Relaxed structures from a DFT study of these cases:
- a Si dangling bond (backed by three Si, a model of the Pb1 centre) with As in place of the Si near the interface of SiO2 on Si(001)
- a Si dangling bond (backed by three Si, a model of the Pb1 centre) near the interface of SiO2 on Si(001)

They can include metastable forms and reference structures, such as a clean host or a free molecule. Learned potentials proposed many of the starting structures, and made any amorphous part.

A periodic cell (AsH5O86Si165, charge -2), relaxed in r2SCAN:
257
Lattice="12.1738 0 0 0 12.1738 0 -0.3008 0.1299 29.8115" pbc="T T T"
O 5.977 6.092 0.086
O 3.818 1.383 0.19
Si 9.255 11.226 0.151
Si 2.458 8.95 0.406
As 6.954 10.531 0.435
Si 2.267 0.925 0.545
O 10.293 10.056 0.513
Si 4.496 5.56 0.641
Si 11.727 7.688 0.623
Si 5.297 1.903 0.695
Si 11.905 3.909 0.726
Si 7.457 6.65 0.679
Si 9.551 3.294 0.871
O 9.782 0.309 0.995
Si 2.324 10.983 1.676
Si 3.521 7.346 1.823
Si 6.146 0.059 1.923
Si 1.124 2.44 1.944
Si 7.218 8.639 1.931
Si 10.888 9.422 1.936
Si 8.415 4.983 2.028
Si 12.106 5.875 1.967
Si 4.833 3.732 2.059
Si 9.638 1.411 2.211
Si 0.506 10.423 3.148
Si 4.184 11.558 3.135
Si 1.76 6.649 3.249
Si 5.332 8.032 3.226
Si 2.927 3.144 3.305
Si 7.807 0.697 3.448
Si 11.576 1.783 3.427
Si 6.647 4.298 3.405
Si 10.255 5.556 3.379
Si 9.039 9.093 3.355
Si 1.12 8.556 4.535
Si 3.557 1.226 4.556
Si 6 6.197 4.636
Si 4.753 9.811 4.636
Si 10.883 3.677 4.683
Si 2.368 4.923 4.715
Si 8.442 10.969 4.682
Si -0.047 12.116 4.713
Si 7.205 2.497 4.793
Si 9.651 7.336 4.766
Si 1.785 0.614 6.009
Si 5.336 1.841 6.026
Si 0.528 4.307 6.046
Si 4.204 5.542 6.032
Si 11.524 7.975 6.02
Si 2.928 9.159 5.974
Si 6.593 10.372 6.022
Si 9.07 3.08 6.079
Si 7.801 6.734 6.069
Si 10.268 11.563 6.052
Si 9.673 1.236 7.4
Si 1.151 2.457 7.365
Si 4.78 3.689 7.373
Si 8.433 4.905 7.42
Si -0.067 6.14 7.387
Si 3.57 7.362 7.372
Si 7.207 8.564 7.412
Si 10.883 9.758 7.422
Si 2.361 10.973 7.371
Si 5.992 12.203 7.381
Si 7.828 0.642 8.741
Si 11.5 1.863 8.746
Si 2.962 3.084 8.738
Si 1.756 6.732 8.745
Si 4.173 11.58 8.744
Si 6.601 4.274 8.759
Si 10.278 5.525 8.751
Si 5.39 7.939 8.766
Si 9.045 9.147 8.777
Si 0.537 10.399 8.757
Si -0.068 0.057 10.122
Si 3.567 1.252 10.1
Si 7.236 2.463 10.123
Si 10.904 3.699 10.112
Si 2.375 4.906 10.116
Si 5.992 6.097 10.14
Si 9.643 7.307 10.139
Si 1.128 8.553 10.098
Si 4.788 9.77 10.12
Si 8.442 11 10.109
Si 1.753 0.666 11.488
Si 5.396 1.848 11.455
Si 9.068 3.106 11.469
Si 0.572 4.28 11.477
Si 4.174 5.498 11.526
Si 7.819 6.678 11.513
Si 11.485 7.928 11.461
Si 2.955 9.141 11.452
Si 6.614 10.398 11.467
Si 10.267 11.627 11.461
Si 9.689 1.3 12.826
Si -0.026 6.107 12.818
Si 7.192 8.549 12.792
Si 10.839 9.767 12.777
Si 2.339 10.966 12.776
Si 6.005 12.226 12.834
Si 1.192 2.488 12.899
Si 4.812 3.642 12.851
Si 8.456 4.869 12.926
Si 3.54 7.348 12.861
Si 8.994 9.198 14.133
Si 0.505 10.327 14.104
Si 4.15 11.555 14.142
Si 7.84 0.747 14.174
Si 11.505 1.9 14.226
Si 10.366 5.515 14.204
Si 5.381 7.981 14.179
Si 3.058 3.01 14.297
Si 6.584 4.226 14.284
Si 1.744 6.697 14.265
Si -0.094 12.154 15.437
Si 5.99 6.163 15.501
Si 9.729 7.406 15.455
Si 8.379 11.065 15.452
Si 3.596 1.106 15.643
Si 10.933 3.712 15.646
Si 2.513 4.891 15.613
Si 1.059 8.549 15.573
Si 4.781 9.786 15.568
Si 7.166 2.393 15.757
Si 7.953 6.586 16.667
Si 10.286 11.438 16.736
Si 1.782 0.102 16.82
Si 2.837 9.364 16.833
Si 6.448 10.93 16.79
Si 8.901 3.557 16.893
Si 0.692 4.316 16.932
Si 11.259 8.474 16.901
Si 5.554 1.048 17.004
Si 4.317 5.574 17.025
O 8.307 5.067 17.18
O 10.744 9.966 17.303
O 2.329 10.825 17.366
O 0.408 5.773 17.616
H 4.815 4.371 17.762
H 10.036 0.151 17.906
O 7.846 7.613 17.939
O 1.27 0.767 18.225
O 1.048 3.362 18.223
O 3.072 8.435 18.188
O 6.893 10.16 18.195
O 9.254 3.1 18.439
O 11.362 7.848 18.416
Si 4.145 7.303 18.656
Si 11.723 6.347 18.848
Si 7.029 8.675 18.825
O 10.382 5.478 19.025
O 5.537 8.078 19
Si 1.59 2.098 19.06
Si 4.62 1.357 19.196
O 3.201 2.191 19.272
Si 9.676 4.15 19.603
O 4.354 12.031 19.816
O 3.709 6.717 20.141
O 5.628 2.148 20.203
O 0.439 6.328 20.183
O 7.835 8.813 20.223
O 8.399 4.632 20.446
O 0.791 1.982 20.473
O 10.756 3.418 20.526
H 2.144 11.02 20.572
O 6.064 5.716 20.803
Si 3.473 11.397 21.041
O 8.009 1.481 21.097
H 2.408 7.96 21.1
O 8.717 11.152 21.139
O 10.596 0.873 21.169
Si 11.542 2.201 21.202
Si 4.699 6.359 21.39
Si 6.554 2.038 21.519
Si 7.269 4.927 21.531
Si 8.121 9.702 21.539
Si 9.111 0.444 21.667
Si 0.544 6.934 21.668
O 4.209 10.098 21.67
O 1.738 8.014 21.791
O 11.327 7.655 22.049
O 6.73 3.523 22.142
O 3.35 0.346 22.209
O 5.069 7.701 22.202
O 3.994 5.247 22.328
O 6.723 9.829 22.33
O 9.198 9.038 22.526
O 5.866 1.077 22.641
Si 5.233 9.262 22.584
O 11.782 2.653 22.74
O 0.759 5.665 22.651
O 7.779 5.852 22.764
Si 4.338 1.134 23.207
O 3.896 2.683 23.166
O 9.96 4.566 23.211
Si 10.399 8.238 23.221
O 9.018 0.523 23.286
Si 3.868 4.231 23.581
Si 10.992 3.508 23.866
Si 8.952 5.655 23.863
O 9.751 7.036 24.102
Si 1.066 5.301 24.186
O 11.298 9.152 24.218
O 4.966 9.435 24.182
O 2.443 4.489 24.286
O 11.308 0.243 24.45
Si 9.851 0.924 24.605
O 4.25 0.452 24.681
O 5.035 4.509 24.676
O 10.087 2.515 24.76
O -0.105 4.326 24.754
O 1.139 6.667 25.029
O 1.702 11.988 24.961
O 4.79 7.052 25.102
O 8.375 5.124 25.265
Si 5.424 8.503 25.433
O 7.053 8.484 25.568
Si 0.226 12.162 25.603
Si 4.932 5.627 25.847
Si 11.174 9.382 25.829
Si 3.092 12.274 25.76
O 9.103 0.419 25.921
O 9.578 9.429 26.068
O -0.252 10.757 26.295
Si 1.116 7.381 26.479
O 2.258 8.528 26.489
O 0.321 1.324 26.554
O 11.859 8.14 26.627
Si 8.058 9.262 26.589
O 2.913 1.397 26.721
Si 7.732 5.088 26.743
O 3.658 5.266 26.747
O 6.266 5.769 26.735
O 3.32 11.002 26.722
O 7.429 10.749 26.75
O 4.816 8.962 26.863
O 7.422 3.566 27.164
Si 8.248 12.08 27.177
Si 3.326 9.475 27.256
Si 1.563 1.931 27.458
O 1.755 3.553 27.6
O 1.376 6.212 27.586
O 7.25 1.051 27.696
Si 2.474 5.013 27.812
O 8.717 5.88 27.756
O 8.159 8.467 27.985
Si 7.267 2.517 28.381
O 9.23 11.678 28.39
Si 8.729 7.165 28.79
O 3.015 9.375 28.835
O 1.275 1.209 28.875
H -0.169 4.271 29.125
O 5.877 2.595 29.218
O 8.549 2.801 29.312
O 3.17 5.167 29.261
O 10.266 7.441 29.293
O 0.662 8.467 29.784

A periodic cell (AsH5O86Si165, charge -1, net moment 1 μB), relaxed in r2SCAN:
257
Lattice="12.1738 0 0 0 12.1738 0 -0.3008 0.1299 29.8115" pbc="T T T"
O 5.98 6.09 0.096
Si 9.26 11.226 0.149
O 3.823 1.38 0.203
Si 2.464 8.95 0.403
As 6.958 10.528 0.436
Si 2.271 0.923 0.541
O 10.297 10.054 0.514
Si 4.497 5.556 0.638
Si 11.729 7.687 0.625
Si 5.304 1.902 0.697
Si 11.91 3.91 0.726
Si 7.461 6.65 0.676
Si 9.556 3.291 0.877
O 9.785 0.301 1.008
Si 2.329 10.982 1.677
Si 3.524 7.343 1.822
Si 6.151 0.056 1.922
Si 1.125 2.438 1.943
Si 7.222 8.637 1.932
Si 10.889 9.423 1.935
Si 8.418 4.982 2.027
Si 12.107 5.874 1.972
Si 4.835 3.73 2.062
Si 9.642 1.406 2.217
Si 4.189 11.557 3.136
Si 5.335 8.03 3.227
Si 0.51 10.422 3.15
Si 2.928 3.144 3.307
Si 1.766 6.646 3.252
Si 11.58 1.78 3.43
Si 6.65 4.295 3.405
Si 10.255 5.557 3.382
Si 9.042 9.093 3.357
Si 7.807 0.695 3.451
Si 1.121 8.554 4.536
Si 3.558 1.224 4.554
Si 6.002 6.194 4.634
Si 4.754 9.81 4.633
Si 10.882 3.676 4.684
Si 2.369 4.921 4.716
Si 8.445 10.968 4.684
Si -0.046 12.113 4.715
Si 7.205 2.495 4.793
Si 9.653 7.336 4.769
Si 1.786 0.613 6.008
Si 5.335 1.841 6.025
Si 0.527 4.306 6.043
Si 4.206 5.54 6.031
Si 11.526 7.973 6.021
Si 2.928 9.16 5.971
Si 6.595 10.372 6.02
Si 9.07 3.078 6.079
Si 7.801 6.734 6.067
Si 10.269 11.562 6.052
Si 9.673 1.235 7.401
Si 1.15 2.457 7.364
Si 4.779 3.687 7.377
Si 8.432 4.905 7.419
Si -0.068 6.137 7.389
Si 3.569 7.36 7.374
Si 7.207 8.563 7.412
Si 10.883 9.758 7.422
Si 2.36 10.971 7.375
Si 5.99 12.202 7.381
Si 7.827 0.642 8.739
Si 11.5 1.862 8.745
Si 2.96 3.084 8.738
Si 1.756 6.729 8.746
Si 4.173 11.578 8.746
Si 6.601 4.274 8.76
Si 10.276 5.525 8.751
Si 5.389 7.94 8.768
Si 9.045 9.148 8.776
Si 0.536 10.398 8.759
Si -0.071 0.057 10.121
Si 3.565 1.251 10.096
Si 7.235 2.462 10.12
Si 10.902 3.698 10.11
Si 2.374 4.904 10.115
Si 5.989 6.096 10.138
Si 9.641 7.308 10.139
Si 1.127 8.552 10.096
Si 4.786 9.77 10.12
Si 8.439 11.001 10.107
Si 2.952 9.14 11.45
Si 1.75 0.666 11.487
Si 5.394 1.848 11.453
Si 9.066 3.106 11.469
Si 0.57 4.28 11.477
Si 4.172 5.497 11.525
Si 7.817 6.68 11.512
Si 11.482 7.929 11.461
Si 6.612 10.399 11.466
Si 10.263 11.629 11.46
Si 9.684 1.301 12.826
Si -0.03 6.106 12.817
Si 7.19 8.55 12.793
Si 10.835 9.769 12.775
Si 2.336 10.965 12.775
Si 6 12.226 12.834
Si 1.189 2.488 12.898
Si 4.81 3.641 12.853
Si 8.451 4.868 12.925
Si 3.536 7.349 12.861
Si 8.992 9.199 14.129
Si 0.502 10.328 14.1
Si 4.145 11.555 14.141
Si 7.834 0.749 14.17
Si 11.501 1.903 14.222
Si 10.361 5.515 14.199
Si 5.377 7.981 14.177
Si 3.055 3.012 14.295
Si 6.582 4.227 14.285
Si 1.74 6.698 14.262
Si 9.725 7.405 15.45
Si 8.373 11.067 15.447
Si -0.097 12.155 15.431
Si 5.984 6.165 15.5
Si 3.593 1.105 15.64
Si 10.93 3.713 15.646
Si 2.509 4.892 15.612
Si 1.055 8.549 15.571
Si 4.777 9.786 15.564
Si 7.159 2.395 15.757
Si 7.949 6.59 16.665
Si 10.282 11.44 16.733
Si 1.778 0.106 16.819
Si 2.833 9.361 16.832
Si 6.445 10.931 16.789
Si 8.897 3.557 16.896
Si 0.689 4.321 16.936
Si 11.254 8.47 16.9
Si 5.546 1.051 17.006
Si 4.312 5.575 17.026
O 8.301 5.067 17.163
O 10.738 9.964 17.285
O 2.325 10.826 17.351
O 0.406 5.78 17.61
H 4.805 4.362 17.747
H 10.035 0.154 17.902
O 7.846 7.62 17.931
O 1.266 0.77 18.22
O 1.046 3.361 18.217
O 3.069 8.432 18.182
O 6.891 10.162 18.19
O 9.246 3.102 18.439
O 11.354 7.847 18.412
Si 4.143 7.304 18.66
Si 11.72 6.347 18.849
Si 7.029 8.678 18.826
O 10.381 5.473 19.013
O 5.536 8.08 18.988
Si 1.588 2.099 19.061
Si 4.617 1.355 19.203
O 3.2 2.192 19.262
Si 9.675 4.15 19.606
O 4.346 12.029 19.812
O 3.71 6.718 20.141
O 5.63 2.145 20.201
O 0.437 6.33 20.181
O 7.834 8.816 20.22
O 8.4 4.638 20.445
O 0.791 1.983 20.471
O 10.759 3.417 20.52
H 2.141 11.019 20.575
O 6.065 5.72 20.802
Si 3.47 11.396 21.045
O 8.01 1.483 21.095
H 2.409 7.964 21.103
O 8.715 11.153 21.136
O 10.596 0.873 21.165
Si 11.541 2.201 21.203
Si 4.7 6.358 21.393
Si 6.556 2.038 21.52
Si 7.268 4.93 21.532
Si 8.121 9.703 21.54
Si 9.111 0.445 21.667
Si 0.544 6.934 21.669
O 4.209 10.098 21.67
O 1.737 8.016 21.791
O 11.326 7.654 22.049
O 6.728 3.525 22.137
O 3.351 0.348 22.207
O 5.066 7.702 22.203
O 3.996 5.245 22.328
O 6.722 9.828 22.329
O 9.199 9.038 22.524
O 5.867 1.077 22.64
O 0.762 5.664 22.649
Si 5.233 9.263 22.587
O 11.781 2.654 22.739
O 7.778 5.852 22.765
Si 4.34 1.135 23.208
O 3.898 2.684 23.167
O 9.961 4.567 23.209
Si 10.399 8.239 23.221
O 9.019 0.524 23.285
Si 3.87 4.23 23.582
Si 10.993 3.51 23.866
Si 8.953 5.656 23.862
O 9.751 7.037 24.103
Si 1.067 5.301 24.185
O 11.298 9.152 24.219
O 4.969 9.435 24.185
O 2.446 4.49 24.289
O 11.307 0.243 24.453
Si 9.851 0.926 24.604
O 4.252 0.452 24.681
O 5.037 4.509 24.677
O 10.087 2.517 24.76
O -0.103 4.326 24.753
O 1.141 6.666 25.029
O 1.703 11.99 24.961
O 4.794 7.051 25.108
O 8.379 5.124 25.265
Si 5.427 8.503 25.435
O 7.055 8.484 25.574
Si 0.226 12.161 25.603
Si 4.936 5.626 25.849
Si 11.176 9.383 25.829
Si 3.093 12.275 25.76
O 9.101 0.423 25.921
O 9.581 9.431 26.073
O -0.248 10.756 26.297
Si 1.117 7.381 26.477
O 2.259 8.528 26.493
O 0.321 1.323 26.558
O 11.861 8.14 26.63
Si 8.061 9.263 26.591
O 2.915 1.398 26.723
Si 7.737 5.087 26.742
O 6.269 5.763 26.74
O 3.32 11.004 26.725
O 3.663 5.263 26.753
O 7.432 10.749 26.76
O 4.818 8.963 26.867
O 7.435 3.566 27.173
Si 8.25 12.082 27.177
Si 3.328 9.477 27.253
Si 1.564 1.931 27.455
O 1.754 3.553 27.606
O 1.379 6.213 27.589
O 7.252 1.049 27.708
Si 2.475 5.013 27.811
O 8.721 5.88 27.758
O 8.164 8.471 27.991
Si 7.275 2.517 28.386
O 9.235 11.685 28.393
Si 8.734 7.166 28.786
O 3.018 9.377 28.836
O 1.279 1.211 28.877
H -0.165 4.277 29.127
O 5.888 2.599 29.23
O 8.557 2.795 29.323
O 3.168 5.163 29.266
O 10.268 7.436 29.303
O 0.665 8.467 29.798

A periodic cell (AsH5O86Si165), relaxed in r2SCAN:
257
Lattice="12.1738 0 0 0 12.1738 0 -0.3008 0.1299 29.8115" pbc="T T T"
O 0.972 8.338 0.002
O 5.985 6.088 0.107
Si 9.269 11.226 0.147
O 3.831 1.378 0.218
Si 2.473 8.95 0.402
As 6.965 10.524 0.439
Si 2.278 0.922 0.54
O 10.308 10.056 0.516
Si 4.5 5.553 0.637
Si 11.734 7.686 0.629
Si 5.314 1.902 0.701
Si 11.917 3.913 0.728
Si 7.469 6.65 0.674
Si 9.565 3.29 0.883
O 9.788 0.295 1.019
Si 2.337 10.981 1.68
Si 3.53 7.341 1.823
Si 6.16 0.053 1.923
Si 1.128 2.437 1.943
Si 7.229 8.635 1.934
Si 10.894 9.424 1.936
Si 8.424 4.983 2.028
Si 12.111 5.875 1.979
Si 4.84 3.729 2.065
Si 9.648 1.403 2.223
Si 4.197 11.557 3.138
Si 5.341 8.029 3.23
Si 0.518 10.422 3.154
Si 2.932 3.144 3.31
Si 1.775 6.645 3.258
Si 11.587 1.778 3.434
Si 6.656 4.293 3.406
Si 10.258 5.557 3.385
Si 9.047 9.094 3.359
Si 7.81 0.694 3.456
Si 1.127 8.553 4.538
Si 3.563 1.223 4.554
Si 6.007 6.192 4.633
Si 4.759 9.809 4.633
Si 10.884 3.676 4.686
Si 2.374 4.92 4.719
Si 8.452 10.967 4.686
Si -0.041 12.112 4.718
Si 7.208 2.494 4.795
Si 9.659 7.336 4.772
Si 1.792 0.611 6.01
Si 5.337 1.843 6.025
Si 0.528 4.306 6.042
Si 4.212 5.538 6.032
Si 11.531 7.972 6.024
Si 2.933 9.161 5.971
Si 6.6 10.373 6.02
Si 9.074 3.077 6.081
Si 7.806 6.736 6.067
Si 10.274 11.561 6.054
Si 9.678 1.234 7.402
Si 1.152 2.456 7.365
Si 4.782 3.686 7.382
Si 8.435 4.904 7.419
Si -0.065 6.134 7.392
Si 3.572 7.359 7.377
Si 7.21 8.562 7.415
Si 10.887 9.757 7.423
Si 2.363 10.97 7.38
Si 5.991 12.201 7.384
Si 7.829 0.642 8.738
Si 11.504 1.861 8.745
Si 2.962 3.084 8.741
Si 1.76 6.727 8.749
Si 6.605 4.274 8.763
Si 10.277 5.525 8.752
Si 5.392 7.942 8.771
Si 9.049 9.148 8.777
Si 0.538 10.397 8.762
Si 4.176 11.577 8.751
Si -0.069 0.056 10.121
Si 3.566 1.251 10.095
Si 7.237 2.461 10.119
Si 10.904 3.696 10.11
Si 2.377 4.902 10.117
Si 5.991 6.096 10.137
Si 9.643 7.308 10.14
Si 1.13 8.55 10.096
Si 4.789 9.769 10.121
Si 8.44 11.001 10.106
Si 2.953 9.139 11.449
Si 1.752 0.664 11.487
Si 5.396 1.847 11.452
Si 9.068 3.105 11.471
Si 0.572 4.28 11.479
Si 4.175 5.497 11.526
Si 7.82 6.681 11.513
Si 11.485 7.929 11.463
Si 6.615 10.398 11.468
Si 10.264 11.629 11.461
Si 9.685 1.3 12.828
Si -0.029 6.104 12.818
Si 7.192 8.551 12.795
Si 10.837 9.769 12.775
Si 2.337 10.963 12.776
Si 6 12.225 12.835
Si 1.191 2.486 12.899
Si 4.812 3.64 12.857
Si 8.451 4.867 12.925
Si 3.537 7.349 12.862
Si 8.995 9.199 14.128
Si 0.505 10.327 14.099
Si 4.145 11.554 14.141
Si 7.834 0.75 14.168
Si 11.501 1.904 14.22
Si 10.361 5.513 14.196
Si 5.378 7.98 14.176
Si 3.056 3.013 14.295
Si 6.584 4.227 14.288
Si 1.741 6.698 14.261
Si 9.725 7.403 15.447
Si 8.374 11.068 15.445
Si -0.095 12.156 15.429
Si 5.983 6.165 15.501
Si 3.596 1.103 15.638
Si 10.93 3.713 15.648
Si 2.511 4.891 15.613
Si 1.055 8.548 15.57
Si 4.779 9.784 15.562
Si 7.157 2.394 15.758
Si 7.949 6.592 16.665
Si 10.284 11.441 16.732
Si 1.779 0.108 16.82
Si 2.834 9.356 16.832
Si 6.447 10.929 16.79
Si 8.897 3.555 16.901
Si 0.69 4.324 16.941
Si 11.255 8.464 16.901
Si 5.545 1.051 17.01
Si 4.311 5.575 17.029
O 8.3 5.066 17.147
O 10.737 9.96 17.27
O 2.327 10.825 17.337
O 0.408 5.785 17.606
H 4.802 4.351 17.733
H 10.038 0.155 17.9
O 7.851 7.625 17.926
O 1.268 0.771 18.217
O 1.048 3.358 18.212
O 3.07 8.427 18.177
O 6.894 10.162 18.187
O 9.242 3.102 18.44
O 11.352 7.845 18.41
Si 4.146 7.303 18.666
Si 7.033 8.679 18.829
Si 11.721 6.345 18.852
O 10.383 5.466 19
O 5.54 8.08 18.977
Si 1.591 2.098 19.064
Si 4.617 1.352 19.213
O 3.204 2.193 19.254
Si 9.679 4.148 19.61
O 4.34 12.024 19.809
O 3.716 6.717 20.143
O 5.635 2.14 20.2
O 0.436 6.327 20.181
O 7.838 8.818 20.22
O 8.405 4.641 20.445
O 0.796 1.982 20.471
O 10.768 3.415 20.514
H 2.14 11.014 20.581
O 6.07 5.721 20.801
O 8.015 1.482 21.093
H 2.415 7.967 21.108
O 8.72 11.152 21.136
Si 3.47 11.393 21.051
O 10.6 0.873 21.163
Si 11.545 2.199 21.206
Si 4.706 6.356 21.398
Si 6.562 2.036 21.522
Si 7.272 4.93 21.534
Si 8.126 9.704 21.543
Si 9.116 0.444 21.668
Si 0.547 6.935 21.671
O 4.212 10.096 21.674
O 1.732 8.026 21.784
O 6.732 3.524 22.135
O 11.326 7.648 22.05
O 3.356 0.35 22.207
O 5.07 7.702 22.204
O 4.002 5.243 22.331
O 6.726 9.828 22.329
O 9.203 9.037 22.525
O 5.872 1.074 22.64
O 0.775 5.666 22.649
Si 5.238 9.262 22.591
O 11.784 2.655 22.739
O 7.781 5.851 22.768
Si 4.345 1.134 23.211
O 3.905 2.683 23.169
O 9.965 4.568 23.209
Si 10.402 8.237 23.223
O 9.024 0.525 23.286
Si 3.876 4.229 23.587
Si 10.997 3.511 23.867
Si 8.957 5.656 23.863
O 9.752 7.037 24.107
Si 1.075 5.301 24.186
O 11.302 9.149 24.221
O 4.976 9.433 24.189
O 2.453 4.489 24.294
O 11.309 0.242 24.457
Si 9.854 0.928 24.605
O 4.256 0.451 24.683
O 5.043 4.507 24.682
O 10.093 2.518 24.762
O -0.098 4.328 24.753
O 1.148 6.665 25.033
O 1.707 11.992 24.964
O 4.8 7.05 25.116
O 8.385 5.121 25.268
Si 5.433 8.502 25.44
O 7.061 8.481 25.582
Si 0.23 12.159 25.605
Si 11.182 9.381 25.83
Si 3.098 12.276 25.761
O 9.1 0.428 25.923
Si 4.943 5.623 25.854
O 9.587 9.432 26.078
O -0.242 10.754 26.3
Si 1.121 7.38 26.48
O 2.262 8.528 26.501
O 0.323 1.32 26.564
O 11.865 8.138 26.635
Si 8.068 9.264 26.594
O 2.92 1.398 26.728
Si 7.744 5.085 26.743
O 6.275 5.756 26.748
O 3.322 11.006 26.731
O 3.672 5.26 26.762
O 7.437 10.749 26.77
O 4.823 8.965 26.872
O 7.45 3.563 27.182
Si 8.255 12.083 27.178
Si 3.333 9.479 27.253
Si 1.567 1.93 27.454
O 1.755 3.552 27.615
O 1.384 6.213 27.596
O 7.258 1.046 27.723
Si 2.478 5.012 27.812
O 8.728 5.878 27.763
O 8.173 8.475 27.999
Si 7.286 2.516 28.391
O 9.243 11.689 28.396
Si 8.74 7.165 28.783
O 3.026 9.379 28.841
O 1.285 1.212 28.882
H -0.159 4.283 29.13
O 5.9 2.604 29.242
O 8.566 2.792 29.335
O 3.169 5.159 29.273
O 10.272 7.432 29.315
